Relaxed crystal structures

Ti3GaO (Pm-3m), relaxed in r2SCAN:
{"group": "Pm-3m", "cell": {"a": 4.102}, "sites": [["Ti", "3c", 0, 0.5, 0.5], ["Ga", "1a", 0, 0, 0], ["O", "1b", 0.5, 0.5, 0.5]]}
